Relaxed structures: F-43m SiC(110) on P21/m TiS3(001)

4 cells of SiC(110) on 3 of TiS3(001), with [1-10] along [1-10]; the film is strained by −0.7% and −4.2% in the plane and +1.1% along its normal. The learned potential PET-MAD placed the film on the substrate, for up to three pairs of terminations. DFT then relaxed up to 6 Å on each side of the interface, with the rest of the substrate held and the rest of the film rigid, and the same atoms of each slab alone.

The interface (48 C, 54 S, 48 Si and 18 Ti atoms), relaxed in r2SCAN+rVV10:
168
Lattice="3.4028 4.9879 0 -6.8057 4.9879 0 0 0 56" pbc="T T F"
S -2.558 1.92 6.927
S 0.845 1.92 6.927
S -5.95 4.876 6.923
S -2.547 4.876 6.923
S 0.856 4.876 6.923
S -2.558 6.908 6.927
Ti -0.851 0.904 8.423
Ti -4.253 5.892 8.423
Ti -0.85 5.892 8.423
S -4.253 3.399 9.324
S -0.85 3.399 9.324
S -4.253 8.387 9.324
S -5.954 5.888 10.187
S -2.551 5.888 10.187
S 0.852 5.888 10.187
Ti -2.552 3.394 11.083
Ti 0.851 3.394 11.083
Ti -2.552 8.382 11.083
S -0.851 2.369 12.572
S -4.253 4.398 12.599
S -0.851 4.398 12.599
S 2.552 4.398 12.599
S -4.253 7.357 12.572
S -0.851 7.357 12.572
S -5.955 6.018 15.633
S -2.552 6.018 15.633
S 0.851 6.018 15.633
S -2.552 3.06 15.661
S 0.851 3.06 15.661
S -2.552 8.047 15.661
Ti -0.851 2.034 17.15
Ti -4.253 7.022 17.15
Ti -0.851 7.022 17.15
S -4.253 4.532 18.047
S -0.851 4.532 18.047
S 2.552 4.532 18.047
S -2.552 2.034 18.923
S 0.851 2.034 18.923
S -2.552 7.022 18.923
Ti -5.955 4.531 19.82
Ti -2.552 4.531 19.82
Ti 0.851 4.531 19.82
S -4.253 3.506 21.309
S -0.851 3.506 21.309
S -4.253 5.535 21.336
S -0.851 5.535 21.336
S 2.552 5.535 21.336
S -4.253 8.494 21.309
S -2.552 2.167 24.37
S 0.851 2.167 24.37
S -2.552 4.196 24.397
S 0.851 4.196 24.397
S -2.552 7.155 24.37
S -2.552 9.184 24.397
Ti -4.253 3.171 25.886
Ti -0.851 3.171 25.886
Ti -4.253 8.159 25.886
S -0.87 0.647 26.757
S -0.812 5.67 26.773
S -4.265 5.677 26.882
S -2.548 3.19 27.64
S 0.858 3.153 27.671
S -2.562 8.141 27.659
Ti -2.394 5.618 28.56
Ti 0.881 5.604 28.586
Ti -6.158 5.71 28.559
S -1.017 2.035 29.867
S -4.415 4.58 29.86
S -0.674 4.527 30.128
S -4.07 6.701 30.118
S -0.753 6.709 30.138
S 2.723 4.234 30.197
C 2.223 4.72 31.903
C -1.191 7.166 31.91
Si -0.989 1.572 32.025
Si -4.395 4.03 32.045
C 0.641 2.224 32.124
Si 0.551 3.972 32.105
C -2.762 4.652 32.135
Si -2.873 6.41 32.092
C -1.972 2.166 33.516
C -5.382 4.669 33.503
Si -0.28 6.527 33.529
Si -3.688 9.024 33.51
Si -1.971 4.036 33.589
C -0.257 4.693 33.587
Si -5.379 6.551 33.568
C -3.655 7.179 33.568
Si -1.129 1.54 35.099
C 0.596 2.165 35.139
Si -4.534 4.042 35.099
Si 0.58 4.032 35.126
C -2.809 4.663 35.144
C 2.3 4.665 35.084
Si -2.825 6.529 35.121
C -1.107 7.168 35.089
C -1.957 2.17 36.659
Si -1.981 4.036 36.678
C -5.362 4.665 36.66
C -0.256 4.668 36.669
Si -5.384 6.529 36.677
Si -0.277 6.534 36.659
C -3.659 7.162 36.668
Si -3.681 9.026 36.657
Si -1.129 1.543 38.222
C 0.595 2.172 38.222
Si -4.532 4.037 38.222
Si 0.572 4.037 38.222
C -2.808 4.666 38.222
C 2.297 4.666 38.222
Si -2.83 6.531 38.222
C -1.106 7.16 38.222
C -1.957 2.172 39.777
Si -1.98 4.037 39.777
C -5.36 4.666 39.777
C -0.255 4.666 39.777
Si -5.383 6.531 39.777
Si -0.278 6.531 39.777
C -3.658 7.16 39.777
Si -3.681 9.025 39.777
Si -1.129 1.543 41.332
C 0.595 2.172 41.332
Si -4.532 4.037 41.332
Si 0.572 4.037 41.332
C -2.808 4.666 41.332
C 2.297 4.666 41.332
Si -2.83 6.531 41.332
C -1.106 7.16 41.332
C -1.957 2.172 42.888
Si -1.98 4.037 42.888
C -5.36 4.666 42.888
C -0.255 4.666 42.888
Si -5.383 6.531 42.888
Si -0.278 6.531 42.888
C -3.658 7.16 42.888
Si -3.681 9.025 42.888
Si -1.131 1.545 44.443
C 0.594 2.174 44.436
Si -4.534 4.039 44.443
Si 0.571 4.039 44.443
C -2.809 4.668 44.436
C 2.295 4.668 44.436
Si -2.832 6.533 44.443
C -1.108 7.162 44.436
C -1.953 2.168 46
Si -1.977 4.034 45.973
C -5.356 4.662 46
C -0.252 4.662 46
Si -5.38 6.528 45.973
Si -0.276 6.528 45.973
C -3.655 7.156 46
Si -3.679 9.022 45.973
C 0.58 2.185 47.548
C -2.823 4.679 47.548
C 2.281 4.679 47.548
C -1.121 7.173 47.548
Si -1.129 1.546 47.593
Si -4.532 4.039 47.593
Si 0.572 4.039 47.593
Si -2.831 6.533 47.593
Si -1.803 3.905 48.87
Si -5.206 6.399 48.87
Si -0.102 6.399 48.87
Si -3.505 8.893 48.87
C -1.964 2.182 49.123
C -5.366 4.676 49.123
C -0.262 4.676 49.123
C -3.665 7.17 49.123

The strained slab of F-43m SiC(110) alone (48 C and 48 Si atoms), relaxed in r2SCAN+rVV10:
96
Lattice="3.4028 4.9879 0 -6.8057 4.9879 0 0 0 30.24" pbc="T T F"
C 0.625 2.161 6.527
C -2.778 4.655 6.528
C 2.327 4.655 6.527
C -1.076 7.149 6.528
Si -0.94 1.407 6.781
Si -4.343 3.901 6.782
Si 0.762 3.901 6.781
Si -2.641 6.395 6.782
C -1.949 2.169 8.111
Si -1.959 4.025 8.066
C -5.351 4.663 8.111
C -0.247 4.663 8.111
Si -5.362 6.519 8.066
Si -0.257 6.519 8.066
C -3.65 7.157 8.111
Si -3.66 9.014 8.066
Si -1.105 1.524 9.69
C 0.621 2.151 9.667
Si -4.508 4.018 9.69
Si 0.597 4.018 9.69
C -2.782 4.645 9.667
C 2.322 4.645 9.667
Si -2.806 6.512 9.69
C -1.081 7.139 9.667
C -1.941 2.157 11.233
Si -1.964 4.023 11.227
C -5.344 4.651 11.233
C -0.239 4.651 11.233
Si -5.367 6.517 11.228
Si -0.262 6.517 11.227
C -3.643 7.145 11.233
Si -3.665 9.011 11.228
Si -1.111 1.526 12.787
C 0.613 2.155 12.787
Si -4.514 4.02 12.787
Si 0.591 4.02 12.787
C -2.789 4.649 12.787
C 2.315 4.649 12.787
Si -2.812 6.514 12.787
C -1.088 7.143 12.787
C -1.939 2.155 14.342
Si -1.962 4.02 14.343
C -5.342 4.649 14.342
C -0.237 4.649 14.342
Si -5.364 6.514 14.343
Si -0.26 6.514 14.343
C -3.64 7.143 14.342
Si -3.663 9.008 14.343
Si -1.111 1.526 15.898
C 0.613 2.155 15.898
Si -4.514 4.02 15.898
Si 0.591 4.02 15.898
C -2.789 4.649 15.898
C 2.315 4.649 15.898
Si -2.812 6.514 15.898
C -1.088 7.143 15.898
C -1.939 2.155 17.453
Si -1.962 4.02 17.453
C -5.342 4.649 17.453
C -0.237 4.649 17.453
Si -5.364 6.514 17.453
Si -0.26 6.514 17.453
C -3.64 7.143 17.453
Si -3.663 9.008 17.453
Si -1.113 1.528 19.008
C 0.612 2.157 19.002
Si -4.516 4.022 19.008
Si 0.589 4.022 19.008
C -2.791 4.651 19.002
C 2.313 4.651 19.002
Si -2.814 6.516 19.008
C -1.09 7.145 19.002
Si -1.959 4.017 20.538
Si -5.362 6.511 20.538
Si -0.258 6.511 20.538
Si -3.661 9.005 20.538
C -1.935 2.151 20.566
C -5.338 4.645 20.566
C -0.234 4.645 20.566
C -3.637 7.139 20.566
C 0.598 2.168 22.114
C -2.805 4.662 22.114
C 2.3 4.662 22.114
C -1.103 7.156 22.114
Si -1.111 1.528 22.158
Si -4.514 4.022 22.158
Si 0.59 4.022 22.158
Si -2.813 6.516 22.158
Si -1.785 3.888 23.435
Si -5.188 6.382 23.435
Si -0.084 6.382 23.435
Si -3.487 8.876 23.435
C -1.946 2.165 23.688
C -5.348 4.659 23.688
C -0.244 4.659 23.688
C -3.647 7.152 23.688
